Relaxed structures: CaP2N4

One point defect at a time was put into CaP2N4: N vacancy (site 2 of 4); P-on-N antisite (site 3 of 4); Ca vacancy. The perfect cell has 28 atoms. Its lattice was held, and the atoms relaxed.

CaP2N4 (Cc), relaxed in PBEsol:
{"group": "Cc", "cell": {"a": 6.904, "b": 11.43, "c": 5.317, "beta": 129.37}, "sites": [["Ca", "4a", 0.4991, 0.3712, 0.4983], ["N", "4a", 0.1037, 0.3415, 0.9355], ["N", "4a", 0.2359, 0.4393, 0.5992], ["N", "4a", 0.3152, 0.0081, 0.4752], ["N", "4a", 0.472, 0.2626, 0.9023], ["P", "4a", 0.1922, 0.3144, 0.7119], ["P", "4a", 0.4914, 0.0219, 0.3683]]}

A neutral N vacancy (site 2 of 4) in CaP2N4 (Cc), 28-atom cell, spin-polarized, relaxed in r2SCAN:
27
Lattice="-6.8961 0 0.0041 0.0661 -5.7512 4.1112 0.0661 5.7512 4.1112" pbc="T T T"
P -3.78 -0.34 0.555
N -6.474 -0.72 1.648
Ca -1.766 -1.47 2.146
N -3.988 0.059 2.168
N -6.105 1.797 2.325
N -1.84 2.701 2.45
N -5.268 -3.021 2.467
P -5.554 0.236 2.577
P -3.964 -3.606 3.243
P -0.563 2.111 3.244
N -4.575 -5.045 3.733
N -1.237 0.681 3.703
Ca -6.756 -4.222 4.064
Ca -3.426 1.483 4.104
N -5.647 -0.102 4.185
N -4.414 3.897 4.344
N -0.854 -1.81 4.413
N -3.482 -2.683 4.489
N -0.124 2.989 4.529
P -0.308 -0.249 4.636
P -2.216 -2.118 5.324
P -5.731 3.597 5.3
N -2.865 -0.698 5.84
Ca -5.07 -1.459 6.166
N -0.377 0.134 6.229
N -2.563 1.872 6.392
P -1.944 0.326 6.725

A neutral N vacancy (site 2 of 4) in CaP2N4 (Cc), 28-atom cell, spin-polarized, relaxed in PBEsol:
27
Lattice="-6.9043 0 -0.0095 0.0743 -5.7149 4.1104 0.0743 5.7149 4.1104" pbc="T T T"
P -3.773 -0.358 0.536
N -6.481 -0.695 1.616
Ca -1.748 -1.451 2.143
N -3.975 0.059 2.153
N -6.105 1.814 2.307
N -5.286 -2.994 2.476
N -1.855 2.696 2.472
P -5.549 0.249 2.56
P -3.967 -3.579 3.235
P -0.562 2.102 3.247
N -4.575 -5.035 3.703
N -1.236 0.658 3.686
Ca -6.742 -4.209 4.053
Ca -3.409 1.458 4.101
N -5.635 -0.101 4.173
N -4.41 3.843 4.323
N -0.842 -1.826 4.404
N -3.494 -2.673 4.502
P -0.296 -0.26 4.634
N -0.134 2.962 4.553
P -2.213 -2.106 5.322
P -5.732 3.571 5.289
N -2.864 -0.671 5.814
Ca -5.052 -1.44 6.156
N -0.361 0.132 6.234
N -2.552 1.892 6.375
P -1.936 0.34 6.723

A neutral P-on-N antisite (site 3 of 4) in CaP2N4 (Cc), 28-atom cell, relaxed in r2SCAN:
28
Lattice="-6.8961 0 0.0041 0.0661 -5.7512 4.1112 0.0661 5.7512 4.1112" pbc="T T T"
N -2.243 -0.077 0.093
P -3.81 -0.206 0.55
N -6.429 -0.702 1.633
Ca -1.654 -1.716 1.834
N -4.001 0.139 2.127
N -6.02 1.861 2.31
N -5.17 -2.979 2.461
P -5.547 0.276 2.56
N -1.709 3.063 2.573
P -0.484 2.257 3.217
P -3.938 -3.605 3.301
P -1.631 0.59 3.424
N -4.643 -5.026 3.696
Ca 0.065 -4.293 4.105
N -5.66 -0.125 4.173
N -0.835 -1.939 4.374
N -4.274 3.985 4.396
Ca -3.858 1.493 4.462
N -3.476 -2.783 4.597
P -0.314 -0.362 4.647
N -6.812 2.944 4.557
P -2.204 -2.106 5.317
P -5.608 3.67 5.33
N -2.919 -0.678 5.741
Ca -5.039 -1.529 6.182
N -0.415 0.053 6.258
N -2.526 1.808 6.483
P -1.991 0.235 6.7

A neutral P-on-N antisite (site 3 of 4) in CaP2N4 (Cc), 28-atom cell, relaxed in PBEsol:
28
Lattice="-6.9043 0 -0.0095 0.0743 -5.7149 4.1104 0.0743 5.7149 4.1104" pbc="T T T"
N -2.234 -0.072 0.093
P -3.807 -0.214 0.545
N -6.439 -0.68 1.603
Ca -1.638 -1.712 1.819
N -3.988 0.141 2.128
N -6.018 1.876 2.287
N -5.191 -2.96 2.47
P -5.547 0.288 2.547
N -1.72 3.065 2.594
P -0.482 2.243 3.215
P -3.941 -3.581 3.297
P -1.637 0.57 3.396
N -4.646 -5.016 3.673
Ca -6.82 -4.278 4.097
N -5.651 -0.125 4.162
N -0.829 -1.95 4.363
N -4.259 3.934 4.386
Ca -3.843 1.471 4.46
N -3.489 -2.775 4.612
P -0.307 -0.363 4.638
N -6.82 2.913 4.558
P -2.2 -2.095 5.313
P -5.604 3.644 5.32
N -2.92 -0.654 5.717
Ca -5.025 -1.504 6.177
N -0.396 0.058 6.253
N -2.518 1.818 6.469
P -1.977 0.243 6.692

A neutral Ca vacancy in CaP2N4 (Cc), 28-atom cell, spin-polarized, relaxed in r2SCAN:
27
Lattice="-6.8961 0 0.0041 0.0661 -5.7512 4.1112 0.0661 5.7512 4.1112" pbc="T T T"
N -2.258 -0.078 0.139
P -3.825 -0.209 0.624
N -6.381 -0.774 1.816
Ca -1.732 -1.699 1.873
N -1.517 2.626 2.015
N -3.884 0.061 2.221
N -5.333 -3.116 2.38
N -6.002 1.732 2.366
P -5.409 0.221 2.721
P -4.031 -3.648 3.202
P -0.482 2.151 3.168
N -4.689 -4.993 3.826
N -1.24 0.929 3.866
Ca -0.015 -4.318 4.214
N -1.044 -1.611 4.225
N -5.681 -0.145 4.29
N -0.017 3.218 4.314
N -3.59 -2.649 4.417
N -4.289 4.015 4.424
P -0.362 -0.14 4.659
P -2.292 -2.098 5.196
P -5.63 3.641 5.268
N -2.945 -0.86 5.969
Ca -5.114 -1.535 6.253
N -0.485 0.07 6.28
N -2.571 1.758 6.512
P -2.05 0.217 6.741

A neutral Ca vacancy in CaP2N4 (Cc), 28-atom cell, spin-polarized, relaxed in PBEsol:
27
Lattice="-6.9043 0 -0.0095 0.0743 -5.7149 4.1104 0.0743 5.7149 4.1104" pbc="T T T"
N -2.254 -0.074 0.138
P -3.83 -0.214 0.609
N -6.4 -0.742 1.795
Ca -1.728 -1.663 1.89
N -1.547 2.569 2.02
N -3.874 0.056 2.213
N -5.353 -3.098 2.371
N -5.998 1.748 2.358
P -5.405 0.23 2.709
P -4.036 -3.622 3.181
P -0.491 2.147 3.165
N -4.698 -4.974 3.801
N -1.233 0.933 3.905
Ca 0.001 -4.284 4.224
N -1.021 -1.625 4.204
N -5.66 -0.152 4.281
N -0.04 3.222 4.321
N -3.595 -2.626 4.404
N -4.29 3.971 4.4
P -0.34 -0.166 4.657
P -2.272 -2.104 5.182
P -5.64 3.625 5.256
N -2.931 -0.859 5.961
Ca -5.088 -1.522 6.235
N -0.454 0.057 6.287
N -2.555 1.761 6.489
P -2.028 0.218 6.733
